Relaxed structures from a DFT study of these cases:
- an O vacancy with added 2 H near the interface of amorphous HfO2 on amorphous InGaZnO4
- an O vacancy near the interface of amorphous HfO2 on amorphous InGaZnO4

They can include metastable forms and reference structures, such as a clean host or a free molecule. Learned potentials proposed many of the starting structures, and made any amorphous part.

A periodic cell (Ga20H2Hf40In20O159Zn20, charge +2), relaxed in r2SCAN:
261
Lattice="11 0 0 0 11 0 0 0 26.3517" pbc="T T T"
O 7.863 1.04 0.057
O 6.052 8.401 0.097
In 1.718 9.325 0.229
O 4.372 5.711 0.443
O 5.181 0.087 0.465
Ga 0.879 4.353 0.716
O 3.434 8.279 0.676
In 9.518 2.178 0.884
O 10.387 5.612 0.901
Zn 5.243 2.022 0.988
O 0.216 7.98 1.124
O 7.631 9.779 1.538
Zn 7.005 7.541 1.589
O 7.199 5.46 1.679
In 4.84 9.583 1.829
In 1.898 1.061 1.912
In 9.708 9.585 1.864
O 0.755 10.313 1.854
O 0.779 2.866 1.99
O 1.851 5.386 1.988
Zn 7.271 0.599 2.076
O 3.677 2.175 2.197
In 3.637 6.625 2.199
Ga 9.005 5.534 2.258
O 8.805 7.482 2.321
O 6.626 2.434 2.357
Ga 0.661 6.79 2.479
O 9.256 0.877 2.646
O 9.236 3.681 2.64
Zn 6.175 4.229 2.811
O 5.37 7.762 2.767
O 3.213 10.472 2.843
Zn 2.953 3.797 2.879
O 1.994 7.841 3.158
O 5.863 10.871 3.418
O 4.53 4.91 3.458
Ga 1.625 9.638 3.576
Zn 4.257 0.969 3.71
O 10.476 5.952 3.656
Zn 8.15 2.476 3.829
In 0.121 3.867 3.783
O 10.358 9.324 3.941
O 1.234 0.658 4.091
O 7.704 5.993 4.511
In 9.149 7.633 4.523
In 10.209 0.41 4.597
O 2.016 4.018 4.586
In 5.83 7.166 4.705
Ga 6.852 10.387 4.862
O 3.721 6.851 4.979
O 7.3 8.654 5.015
O 6.824 3.25 5.077
O 8.197 0.677 5.241
O 10.205 2.666 5.19
O 3.773 1.766 5.398
O 2.103 9.493 5.444
In 3.689 4.816 5.519
Ga 7.307 4.819 5.871
In 2.045 0.67 6.066
Zn 5.467 2.177 6.073
Ga 3.04 8.067 6.122
O 5.679 5.607 6.317
O 6.018 0.118 6.362
O 9.939 7.58 6.484
O 10.996 10.792 6.522
Zn 0.415 8.86 6.745
O 4.765 8.544 6.757
Ga 10.643 3.116 6.917
Ga 7.777 1.02 7.079
O 0.109 4.827 7.384
O 8.381 4.925 7.376
O 1.851 7.521 7.407
Ga 4.9 10.208 7.507
O 1.012 1.982 7.591
O 3.302 4.496 7.553
Ga 9.787 6.148 7.574
O 6.481 2.262 7.746
Zn 5.652 7.035 7.651
O 3.186 10.867 7.75
O 9.228 2.211 7.769
Zn 1.774 5.68 7.979
O 8.515 10.684 8.118
In 10.453 0.479 8.471
O 7.284 7.288 8.644
In 7.829 3.509 8.905
O 0.633 9.621 8.895
Zn 2.152 2.41 9.011
O 5.787 10.44 9.092
Ga 4.298 4.605 9.159
O 4.597 6.528 9.199
In 7.608 9.218 9.186
O 10.347 6.709 9.315
Ga 2.404 10.124 9.26
Zn 5.557 1.451 9.457
O 3.966 2.765 9.59
O 6.13 4.499 9.946
O 2.479 5.549 9.973
O 3.641 9.014 10.036
Ga 10.949 8.359 10.066
O 2.072 0.569 10.322
O 7.257 2.016 10.314
O 9.275 3.968 10.389
O 10.167 1.012 10.512
In 6.366 6.583 10.487
Ga 3.238 7.237 10.469
O 9.301 9.048 10.553
O 1.349 3.017 10.748
Ga 9.723 5.696 10.74
O 6.532 8.759 11.047
O 1.42 7.896 11.131
Ga 4.99 9.902 11.098
O 5.012 0.746 11.283
Ga 1.82 4.658 11.445
In 8.33 0.701 11.469
O 8.233 6.382 11.534
In 3.322 1.897 11.568
Zn 0.711 0.229 11.677
In 10.495 2.916 11.731
Zn 6.672 3.213 11.774
O 4.553 6.759 11.846
O 0.118 5.316 11.898
O 3.391 3.977 12.199
In 8.367 8.421 12.359
O 0.097 9.703 12.629
O 4.381 9.46 12.809
Ga 4.472 5.253 12.877
O 7.569 1.975 13
Ga 1.081 8.196 13.007
O 8.081 10.398 13.016
O 10.631 1.38 13.121
O 6.156 4.501 13.094
O 2.46 0.887 13.192
O 0.948 3.616 13.534
O 1.98 6.518 13.468
H 9.308 4.64 13.622
Zn 7.872 5.631 13.6
O 10.326 7.341 13.588
Zn 5.524 8.174 13.555
O 7.228 7.463 13.77
Zn 10.015 10.601 13.929
Hf 0.343 5.412 14.128
Zn 3.305 10.268 14.127
Hf 1.279 1.868 14.514
H 10.036 7.604 14.48
Hf 7.246 0.919 14.685
O 4.279 5.485 14.718
O 1.874 8.733 14.681
O 5.496 2.215 15.131
Hf 2.981 7.049 15.321
Hf 5.683 4.186 15.393
O 4.679 8.152 15.356
O 8.77 10.767 15.438
O 0.477 0.148 15.454
O 7.444 5.011 15.498
O 5.881 10.752 15.727
O 8.281 2.271 15.774
O 2.717 2.489 15.823
O 1.649 5.486 15.831
O 10.169 5.755 15.774
O 10.931 2.659 15.931
O 3.138 10.709 15.996
Hf 9.104 4.099 16.314
Hf 9.852 1.019 16.584
Hf 4.407 1.179 16.558
Hf 1.262 9.663 16.716
Hf 5.824 8.979 16.827
O 7.476 7.929 16.937
O 10.706 8.13 17.016
O 2.316 7.77 17.125
O 5.445 4.334 17.332
Hf 0.521 6.297 17.424
Hf 1.708 3.287 17.48
O 10.832 4.257 17.673
O 10.458 10.505 17.813
O 5.037 7.381 17.946
O 5.801 1.452 18.012
O 8.254 4.579 17.996
Hf 9.004 8.685 18.146
O 3.434 2.275 18.24
Hf 6.686 6.091 18.23
O 9.292 1.918 18.309
O 2.205 10.223 18.333
O 2.052 5.111 18.534
O 5.03 9.919 18.495
O 7.892 10.327 18.496
O 0.993 1.929 18.677
Hf 5.186 3.189 19.15
Hf 3.497 8.472 19.052
O 8.088 7.153 19.243
O 10.557 6.115 19.296
Hf 9.816 3.7 19.367
Hf 6.28 0.232 19.734
Hf 9.673 0.341 19.661
Hf 2.525 0.8 19.701
O 1.636 7.753 19.701
O 5.801 5.271 19.755
O 9.956 8.959 19.955
O 6.807 2.477 20.151
O 4.525 1.249 20.348
Hf 1.358 5.75 20.373
O 0.516 0.13 20.619
O 8.621 4.727 20.563
O 2.977 9.903 20.611
O 0.396 4.009 20.726
O 4.235 7.573 20.674
O 9.698 2.128 20.773
O 4.14 3.798 20.791
O 8.082 0.129 20.878
Hf 9.234 6.643 20.95
Hf 0.763 9.093 21.07
O 2.249 1.973 21.377
O 5.96 9.908 21.427
Hf 4.638 5.695 21.627
O 0.138 7.001 21.744
Hf 7.465 3.521 21.751
Hf 0.371 2.199 21.899
O 7.892 7.813 21.86
O 2.515 5.901 21.987
Hf 4.096 2.311 22.328
O 6.493 5.193 22.304
Hf 4.165 9.207 22.271
Hf 7.875 9.764 22.391
O 2.068 8.659 22.605
O 10.062 9.542 22.556
O 4.011 0.205 22.835
O 6.122 2.386 22.87
O 8.947 5.652 22.876
O 5.075 7.377 23.1
O 4.133 4.273 23.218
O 8.663 2.906 23.256
O 0.608 0.793 23.459
O 0.381 3.379 23.523
Hf 1.516 6.938 23.471
Hf 7.234 6.722 23.573
O 8.503 0.108 23.996
O 7.247 8.755 24.11
O 3.239 2.099 24.287
Hf 9.683 4.402 24.35
Hf 10.378 10.406 24.377
O 3.939 9.256 24.513
O 6.107 0.286 24.559
Hf 7.278 1.985 24.592
O 0.076 6.006 24.609
O 2.944 6.328 24.704
Hf 4.11 0.232 24.87
O 5.875 5.824 24.888
O 0.598 8.613 24.883
Hf 1.194 2.052 25.018
Hf 4.011 4.341 25.192
O 8.466 6.336 25.283
Hf 4.568 7.414 25.331
O 8.246 3.581 25.635
O 5.568 3.036 25.705
Hf 7.261 10.018 25.791
O 10.771 0.801 25.916
O 10.747 3.348 25.931
Hf 10.145 7.267 25.882
O 9.289 9.244 25.905
O 2.264 3.681 26.012
O 2.37 0.391 26.117
Zn 6.918 4.881 26.221

A periodic cell (Ga20H2Hf40In20O159Zn20, charge +2), relaxed in r2SCAN:
261
Lattice="11 0 0 0 11 0 0 0 26.3517" pbc="T T T"
O 7.873 1.032 0.035
O 6.072 8.389 0.094
In 1.734 9.307 0.251
O 5.194 0.068 0.446
O 4.405 5.693 0.449
Ga 0.878 4.346 0.71
O 3.459 8.268 0.673
In 9.512 2.174 0.89
O 10.375 5.588 0.896
Zn 5.257 2.006 0.987
O 0.235 7.962 1.124
O 7.631 9.782 1.533
Zn 7.016 7.534 1.594
O 7.209 5.453 1.686
In 4.849 9.584 1.833
O 0.759 10.308 1.846
In 1.896 1.056 1.918
In 9.712 9.594 1.86
O 0.788 2.866 1.986
O 1.863 5.393 1.958
Zn 7.285 0.596 2.086
O 3.686 2.162 2.181
In 3.654 6.62 2.205
O 6.652 2.429 2.335
Ga 9.009 5.523 2.273
O 8.826 7.484 2.29
Ga 0.679 6.782 2.485
O 9.274 0.851 2.628
O 9.238 3.664 2.647
Zn 2.955 3.79 2.846
Zn 6.194 4.215 2.831
O 5.385 7.764 2.759
O 3.21 10.466 2.831
O 2.005 7.845 3.149
O 4.531 4.901 3.43
O 5.856 10.874 3.411
O 10.483 5.942 3.645
Ga 1.617 9.638 3.579
Zn 4.242 0.96 3.715
In 0.126 3.854 3.791
Zn 8.159 2.472 3.86
O 10.377 9.324 3.927
O 1.233 0.663 4.087
O 2.028 4.025 4.549
O 7.715 5.996 4.468
In 9.159 7.639 4.501
In 10.207 0.407 4.599
In 5.841 7.193 4.705
O 3.728 6.868 4.944
Ga 6.846 10.394 4.856
O 6.786 3.269 5.05
O 7.317 8.667 4.985
O 8.184 0.688 5.226
O 10.188 2.655 5.181
O 3.763 1.757 5.394
O 2.106 9.504 5.435
In 3.704 4.83 5.475
Ga 7.31 4.833 5.84
In 2.034 0.675 6.078
Zn 5.448 2.185 6.08
Ga 3.048 8.075 6.103
O 5.693 5.64 6.282
O 6.015 0.115 6.361
O 9.948 7.584 6.446
O 10.985 10.792 6.512
O 4.775 8.555 6.729
Zn 0.416 8.864 6.74
Ga 10.599 3.111 6.924
Ga 7.751 0.993 7.086
O 0.118 4.829 7.289
O 8.396 4.909 7.321
O 1.857 7.526 7.381
O 3.321 4.503 7.486
Ga 9.795 6.138 7.518
Ga 4.906 10.202 7.522
O 0.974 1.979 7.603
Zn 5.649 7.044 7.642
O 9.182 2.183 7.738
O 3.189 10.861 7.747
O 6.453 2.248 7.753
Zn 1.776 5.668 7.908
O 8.496 10.641 8.106
In 10.412 0.48 8.468
O 7.275 7.285 8.634
In 7.794 3.52 8.901
O 0.631 9.649 8.875
Zn 2.063 2.344 9.086
Ga 4.277 4.606 9.102
O 5.794 10.45 9.105
O 4.553 6.555 9.162
O 10.371 6.743 9.233
In 7.623 9.192 9.241
Ga 2.405 10.12 9.261
Zn 5.53 1.475 9.448
O 3.892 2.783 9.604
O 6.083 4.516 9.83
O 2.46 5.506 9.893
Ga 10.96 8.365 10.029
O 3.65 9.028 10.04
O 9.426 3.998 10.097
O 2.086 0.577 10.312
O 7.259 2.02 10.349
Ga 3.218 7.229 10.428
O 10.065 1.017 10.506
In 6.332 6.58 10.464
Ga 9.733 5.7 10.619
O 9.319 8.998 10.591
O 1.186 2.907 10.827
O 1.446 7.894 11.057
O 6.53 8.743 11.067
Ga 5.007 9.905 11.088
O 5 0.773 11.275
Ga 1.735 4.583 11.29
In 8.274 0.572 11.472
O 8.221 6.297 11.451
Zn 0.63 0.39 11.599
In 3.297 1.899 11.588
Zn 6.487 2.982 11.843
In 10.243 3.037 11.831
O 0.112 5.306 11.821
O 4.53 6.727 11.807
O 3.218 3.968 12.224
In 8.573 8.246 12.478
O 0.239 9.841 12.595
O 4.448 9.491 12.831
H 8.934 4.102 12.908
Ga 4.301 5.257 12.87
Ga 1.073 8.261 12.928
O 7.401 1.75 13.021
O 5.937 4.355 13.029
O 8.157 10.253 13.04
O 10.59 1.424 13.146
O 2.489 0.977 13.27
Zn 7.696 5.378 13.322
O 10.418 7.385 13.338
O 2.127 6.599 13.395
Zn 5.6 8.154 13.481
O 0.77 3.747 13.702
O 7.219 7.254 13.705
Zn 10.053 10.562 13.905
Hf 0.399 5.668 13.988
Zn 3.282 10.308 14.073
Hf 1.2 1.955 14.482
Hf 7.237 0.775 14.73
O 4.21 5.46 14.731
O 1.884 8.769 14.666
O 5.452 2.161 15.16
O 7.465 4.724 15.271
O 9.806 5.684 15.345
H 9.168 6.408 15.253
Hf 3.013 7.122 15.272
O 4.763 8.125 15.328
Hf 5.622 4.125 15.364
O 0.479 0.164 15.47
O 8.795 10.651 15.455
O 8.275 2.145 15.787
O 1.454 5.821 15.823
O 5.86 10.712 15.789
O 2.66 2.51 15.852
O 10.911 2.608 16.035
O 3.14 10.682 15.983
Hf 9.084 3.962 16.311
Hf 9.841 0.94 16.585
Hf 4.357 1.167 16.576
Hf 1.319 9.702 16.678
Hf 5.845 8.929 16.829
O 7.532 7.935 16.923
O 2.457 7.868 17.141
O 10.75 8.106 17.09
O 5.475 4.321 17.326
Hf 1.643 3.284 17.492
O 10.854 4.461 17.531
Hf 0.792 6.481 17.696
O 8.249 4.619 17.925
O 10.458 10.511 17.888
O 5.754 1.431 18.029
O 5.074 7.357 17.972
Hf 9.03 8.693 18.169
O 9.314 2.034 18.259
O 3.382 2.245 18.253
Hf 6.682 6.065 18.288
O 2.204 10.286 18.326
O 5.059 9.883 18.523
O 7.943 10.375 18.536
O 2.129 5.047 18.6
O 0.927 2.034 18.789
Hf 5.142 3.174 19.149
Hf 3.523 8.484 19.056
O 8.092 7.146 19.243
Hf 9.896 3.831 19.338
O 10.6 6 19.388
Hf 9.621 0.483 19.639
O 1.611 7.627 19.563
Hf 6.261 0.23 19.749
Hf 2.493 0.814 19.726
O 5.789 5.228 19.786
O 9.98 8.737 19.991
O 6.77 2.446 20.134
O 4.489 1.229 20.359
O 8.608 4.751 20.516
Hf 1.431 5.683 20.499
O 0.427 0.125 20.619
O 2.921 9.873 20.602
O 4.206 7.548 20.675
O 9.637 2.236 20.762
O 4.089 3.788 20.799
O 0.428 3.996 20.79
O 8.092 0.146 20.907
Hf 9.27 6.673 20.954
Hf 0.716 9.085 21.091
O 2.218 1.939 21.426
O 5.958 9.898 21.428
Hf 7.524 3.472 21.709
Hf 4.674 5.666 21.664
O 0.206 6.966 21.771
Hf 0.332 2.183 21.92
O 7.891 7.81 21.859
O 2.569 5.904 22.081
Hf 4.098 2.294 22.337
O 6.538 5.147 22.305
Hf 4.149 9.183 22.277
Hf 7.859 9.754 22.396
O 10.102 9.504 22.547
O 2.062 8.661 22.599
O 4.01 0.178 22.829
O 6.141 2.368 22.835
O 8.991 5.652 22.859
O 5.094 7.353 23.087
O 4.169 4.249 23.234
O 8.682 2.889 23.261
O 0.597 0.776 23.461
O 0.39 3.362 23.533
Hf 1.525 6.961 23.535
Hf 7.258 6.697 23.563
O 8.519 0.076 23.983
O 7.255 8.735 24.111
O 3.245 2.071 24.285
Hf 9.688 4.397 24.359
Hf 10.383 10.387 24.389
O 6.117 0.274 24.538
O 3.951 9.229 24.497
Hf 7.268 1.989 24.589
O 0.089 5.992 24.635
O 2.96 6.321 24.739
Hf 4.117 0.21 24.867
O 5.893 5.813 24.882
O 0.614 8.592 24.895
Hf 1.2 2.029 25.022
Hf 4.021 4.333 25.21
O 8.479 6.308 25.268
Hf 4.598 7.401 25.338
O 8.243 3.578 25.631
O 5.572 3.011 25.691
Hf 7.265 10.013 25.789
O 10.777 0.776 25.915
O 10.747 3.325 25.931
Hf 10.145 7.25 25.905
O 9.295 9.227 25.908
O 2.268 3.666 26.007
O 2.378 0.368 26.11
Zn 6.93 4.887 26.231

A periodic cell (Ga20H2Hf40In20O159Zn20), relaxed in r2SCAN:
261
Lattice="11 0 0 0 11 0 0 0 26.3517" pbc="T T T"
O 7.864 1.045 0.031
O 6.058 8.389 0.093
In 1.728 9.304 0.239
O 5.173 0.075 0.435
O 4.374 5.702 0.436
Ga 0.863 4.339 0.715
O 3.447 8.264 0.664
In 9.516 2.174 0.894
O 10.357 5.581 0.877
Zn 5.244 2.016 0.994
O 0.23 7.949 1.108
O 7.609 9.79 1.521
Zn 6.984 7.518 1.609
O 7.179 5.439 1.698
In 4.844 9.578 1.822
O 0.747 10.294 1.825
In 1.873 1.049 1.913
In 9.693 9.592 1.854
O 0.741 2.848 1.973
O 1.841 5.373 1.971
Zn 7.282 0.609 2.08
O 3.658 2.158 2.171
Ga 8.99 5.521 2.249
In 3.645 6.599 2.223
O 6.643 2.435 2.324
O 8.809 7.48 2.261
Ga 0.663 6.776 2.478
O 9.284 0.823 2.597
O 9.221 3.662 2.647
O 5.361 7.763 2.779
O 3.197 10.454 2.814
Zn 2.959 3.773 2.899
Zn 6.199 4.213 2.923
O 1.995 7.836 3.124
O 5.837 10.878 3.379
O 4.504 4.896 3.452
O 10.456 5.941 3.63
Ga 1.61 9.623 3.573
Zn 4.221 0.947 3.706
In 0.108 3.855 3.794
Zn 8.149 2.475 3.873
O 10.359 9.307 3.91
O 1.224 0.635 4.068
O 7.664 6.031 4.476
In 9.135 7.633 4.506
In 10.194 0.392 4.59
O 2.001 4.019 4.573
In 5.787 7.241 4.764
Ga 6.836 10.416 4.829
O 3.672 6.838 4.95
O 7.31 8.693 4.946
O 6.74 3.328 4.992
O 8.159 0.739 5.17
O 10.188 2.637 5.179
O 3.732 1.763 5.37
O 2.088 9.462 5.425
In 3.663 4.824 5.551
Ga 7.266 4.866 5.845
In 2.022 0.648 6.071
Zn 5.42 2.191 6.056
Ga 3.014 8.039 6.13
O 5.979 0.126 6.311
O 5.659 5.664 6.329
O 9.951 7.546 6.443
O 10.989 10.768 6.486
O 4.777 8.518 6.686
Zn 0.399 8.836 6.759
Ga 10.619 3.079 6.929
Ga 7.756 1.003 7.06
O 0.119 4.798 7.313
O 8.363 4.94 7.319
O 1.839 7.491 7.42
Ga 9.805 6.114 7.541
Ga 4.902 10.18 7.474
O 0.989 1.946 7.6
O 3.276 4.498 7.58
O 6.464 2.263 7.685
Zn 5.643 7.058 7.728
O 3.165 10.797 7.706
O 9.188 2.187 7.756
O 8.499 10.571 7.945
Zn 1.743 5.653 8.066
In 10.383 0.421 8.437
O 7.261 7.38 8.706
In 7.733 3.568 8.857
O 0.619 9.588 8.877
Zn 2.126 2.351 9.043
O 5.739 10.441 9.067
Ga 4.241 4.598 9.221
O 4.522 6.538 9.223
Ga 2.406 10.066 9.235
O 10.404 6.639 9.273
Zn 5.554 1.434 9.435
In 7.642 9.301 9.363
O 3.959 2.707 9.566
O 6.074 4.558 9.931
Ga 10.989 8.278 10.041
O 3.631 8.971 10.04
O 2.451 5.452 10.087
O 9.309 4.011 10.172
O 2.125 0.511 10.32
O 7.197 2.14 10.308
O 10.063 0.903 10.485
In 6.362 6.613 10.517
Ga 3.208 7.187 10.529
Ga 9.712 5.7 10.731
O 9.371 8.847 10.665
O 1.331 2.902 10.801
O 1.438 7.877 11.136
Ga 4.963 9.854 11.101
O 6.479 8.702 11.166
In 7.997 0.466 11.342
O 5.11 0.693 11.319
In 10.33 2.791 11.481
Zn 0.658 0.238 11.551
In 3.396 1.821 11.557
Ga 1.796 4.503 11.594
O 8.213 6.274 11.604
Zn 6.66 3.189 11.824
O 0.027 5.151 11.915
O 4.55 6.726 11.902
O 3.508 3.896 12.134
In 8.604 8.33 12.568
O 0.225 9.833 12.703
O 4.312 9.422 12.807
Ga 4.469 5.207 12.896
O 7.598 1.891 12.961
Ga 1.034 8.226 13.004
O 10.752 1.538 13.098
O 6.166 4.459 13.174
O 8.157 10.347 13.152
O 2.605 0.978 13.293
O 10.399 7.332 13.447
Zn 5.569 8.166 13.434
O 2.024 6.568 13.453
O 1.244 3.853 13.581
Zn 7.837 5.606 13.588
O 7.244 7.437 13.833
H 9.329 4.646 13.901
Zn 10.04 10.759 13.863
Hf 0.305 5.582 14.069
Zn 3.292 10.291 14.115
Hf 1.335 2.043 14.415
Hf 7.326 0.895 14.679
O 4.226 5.43 14.745
O 1.866 8.76 14.728
O 5.556 2.22 15.147
Hf 2.993 7.077 15.283
O 4.722 8.12 15.31
Hf 5.681 4.188 15.408
O 0.599 0.287 15.515
O 8.888 10.848 15.496
O 7.419 5.076 15.581
H 9.451 6.765 15.642
O 5.947 10.765 15.736
O 8.343 2.327 15.75
O 2.771 2.527 15.855
O 10.988 2.795 15.885
O 1.533 5.654 15.856
O 10.044 6.032 15.873
O 3.241 10.667 16.023
Hf 9.105 4.126 16.297
Hf 4.426 1.201 16.544
Hf 9.966 1.108 16.581
Hf 1.317 9.733 16.666
Hf 5.826 8.977 16.761
O 7.545 8.048 16.898
O 2.415 7.818 17.144
O 10.779 8.23 17.116
Hf 1.711 3.343 17.45
O 5.431 4.316 17.36
O 10.858 4.394 17.6
Hf 0.667 6.455 17.57
O 5.088 7.375 17.935
O 10.443 10.591 17.868
O 5.783 1.45 18.03
O 8.272 4.595 17.995
Hf 6.689 6.083 18.236
Hf 9.024 8.769 18.157
O 9.321 2.045 18.281
O 3.417 2.286 18.263
O 2.217 10.267 18.328
O 5.069 9.896 18.496
O 0.968 1.994 18.645
O 2.104 5.13 18.571
O 7.935 10.414 18.579
Hf 3.52 8.492 19.02
Hf 5.164 3.19 19.152
O 8.097 7.175 19.199
Hf 9.863 3.831 19.341
O 10.576 6.06 19.349
Hf 9.619 0.484 19.636
O 1.604 7.72 19.617
Hf 6.268 0.238 19.75
Hf 2.504 0.833 19.682
O 5.812 5.27 19.764
O 9.957 8.82 19.991
O 6.793 2.471 20.143
O 4.503 1.25 20.356
Hf 1.402 5.744 20.436
O 0.451 0.155 20.595
O 8.618 4.782 20.554
O 2.945 9.901 20.594
O 0.444 4.016 20.744
O 4.211 7.569 20.653
O 9.654 2.242 20.77
O 4.115 3.813 20.793
O 8.084 0.181 20.93
Hf 9.25 6.711 20.934
Hf 0.748 9.108 21.045
O 2.228 1.967 21.384
O 5.954 9.91 21.421
Hf 4.661 5.697 21.638
Hf 7.51 3.506 21.719
O 0.174 7 21.756
O 7.864 7.825 21.847
Hf 0.348 2.217 21.901
O 2.547 5.928 22.034
Hf 4.095 2.313 22.323
O 6.515 5.172 22.305
Hf 4.15 9.205 22.257
Hf 7.873 9.774 22.393
O 10.067 9.529 22.549
O 2.055 8.683 22.588
O 4.004 0.199 22.823
O 6.13 2.393 22.844
O 8.972 5.683 22.869
O 5.078 7.369 23.078
O 4.143 4.271 23.22
O 8.671 2.912 23.263
O 0.591 0.797 23.444
O 0.381 3.387 23.52
Hf 1.508 6.974 23.499
Hf 7.244 6.715 23.564
O 8.507 0.1 23.991
O 7.247 8.752 24.108
O 3.235 2.093 24.275
Hf 9.667 4.422 24.363
Hf 10.377 10.402 24.377
O 6.105 0.291 24.536
O 3.943 9.246 24.492
Hf 7.266 2 24.587
O 0.077 6.013 24.619
O 2.94 6.334 24.713
Hf 4.104 0.225 24.861
O 5.879 5.827 24.881
O 0.601 8.61 24.88
Hf 1.185 2.044 25.009
Hf 3.996 4.343 25.194
O 8.465 6.321 25.271
Hf 4.577 7.409 25.332
O 8.221 3.598 25.627
O 5.554 3.032 25.696
Hf 7.251 10.023 25.787
O 10.769 0.792 25.902
O 10.731 3.333 25.916
Hf 10.131 7.263 25.895
O 9.287 9.242 25.901
O 2.248 3.676 25.998
O 2.363 0.377 26.093
Zn 6.871 4.864 26.25
